Relaxed surfaces of La3SnO (Pm-3m)

Miller indices refer to the conventional cell with roughly a = 5.1 Å. A slab's termination, or an adsorbate's site, needn't be the most stable one. Unless it was free, the lattice is the bulk crystal's, which may come from another functional.

A (100) slab (9 La, 3 O and 3 Sn atoms), relaxed in r2SCAN+rVV10 with the first 5 atoms held:
15
Lattice="5.0366 0 0 0 5.0366 0 0 0 28.2314" pbc="T T F"
Sn 0 0 12.857
La 2.518 2.518 12.857
La 2.518 0 15.375
La 0 2.518 15.375
O 2.518 2.518 15.375
La 2.518 2.518 7.743
Sn 0 0 8.026
O 2.518 2.518 10.21
La 2.518 0 10.403
La 0 2.518 10.403
La 2.518 2.518 17.875
Sn 0 0 17.973
La 2.518 0 20.39
La 0 2.518 20.39
O 2.518 2.518 20.45

A (111) slab (30 La, 10 O and 10 Sn atoms), relaxed in r2SCAN+rVV10:
50
Lattice="7.1228 0 0 0 12.337 0 0 0 30.1793" pbc="T T F"
O 0 12.32 8.236
La 0 10.233 9.128
La 1.786 1.032 9.158
La 5.337 1.032 9.158
La 1.683 7.049 9.218
La 5.44 7.049 9.218
Sn 0 4.079 9.35
La 3.561 4.162 9.304
Sn 3.561 10.243 9.387
O 3.561 2.052 10.673
O 0 8.26 10.699
Sn 0 0.011 12.083
Sn 3.561 6.166 12.103
La 3.561 0.031 12.195
La 1.811 3.098 12.205
La 5.312 3.098 12.205
La 0 6.169 12.2
La 1.768 9.228 12.193
La 5.355 9.228 12.193
O 3.561 10.277 13.628
O 0 4.109 13.671
La 0 2.056 15.09
Sn 3.561 2.056 15.09
La 1.787 5.147 15.092
La 5.336 5.147 15.092
Sn 0 8.225 15.09
La 3.561 8.225 15.09
La 1.787 11.302 15.088
La 5.336 11.302 15.088
O 0 0.003 16.508
O 3.561 6.172 16.551
La 1.811 1.015 17.974
La 5.312 1.015 17.974
La 3.561 4.081 17.984
La 1.768 7.221 17.986
La 5.355 7.221 17.986
La 0 10.28 17.98
Sn 0 4.101 18.096
Sn 3.561 10.283 18.076
O 3.561 2.06 19.507
O 0 8.189 19.481
Sn 0 0.033 20.83
Sn 3.561 6.206 20.792
La 3.561 12.288 20.875
La 1.786 3.08 21.022
La 5.337 3.08 21.022
La 1.683 9.4 20.961
La 5.44 9.4 20.961
La 0 6.216 21.052
O 0 4.129 21.943

A (110) slab (12 La, 4 O and 4 Sn atoms), relaxed in r2SCAN+rVV10:
20
Lattice="5.0366 0 0 0 7.1228 0 0 0 29.8856" pbc="T T F"
La 2.518 2.062 8.094
O 2.518 0.212 9.489
La 0 6.942 9.504
Sn 0 3.39 9.734
La 2.518 5.262 11.236
La 2.518 1.667 11.565
Sn 0 7.079 13.062
La 0 3.568 13.237
O 2.518 3.58 13.155
La 2.518 5.415 14.851
La 2.518 1.854 15.034
La 0 0.007 16.648
O 2.518 0.019 16.731
Sn 0 3.518 16.823
La 2.518 5.228 18.321
La 2.518 1.701 18.65
Sn 0 6.952 20.152
La 0 3.381 20.382
O 2.518 3.773 20.397
La 2.518 5.623 21.792

A (211) slab (18 La, 6 O and 6 Sn atoms), relaxed in r2SCAN+rVV10 with the first 10 atoms held:
30
Lattice="7.1228 0 0 0 8.7236 0 0 0 26.9489" pbc="T T F"
O 0 1.454 11.932
Sn 0 5.816 11.932
La 3.561 5.816 11.932
La 1.781 0 12.96
La 5.342 0 12.96
La 0 2.908 13.989
Sn 3.561 2.908 13.989
O 3.561 7.27 13.989
La 1.781 5.816 15.017
La 5.342 5.816 15.017
La 3.561 2.64 7.913
Sn 0 3.135 8.092
O 0 7.108 8.318
La 1.824 5.852 8.721
La 5.298 5.852 8.721
La 0 0.203 9.664
O 3.561 4.288 9.74
Sn 3.561 0.052 9.94
La 1.807 2.98 11.033
La 5.315 2.98 11.033
La 3.561 0.035 15.985
O 0 4.409 16.126
Sn 0 8.688 16.143
La 1.85 2.85 17.064
La 5.273 2.85 17.064
Sn 3.561 5.809 18.01
O 3.561 1.469 18.165
La 0 5.618 18.281
La 1.881 8.549 18.947
La 5.242 8.549 18.947
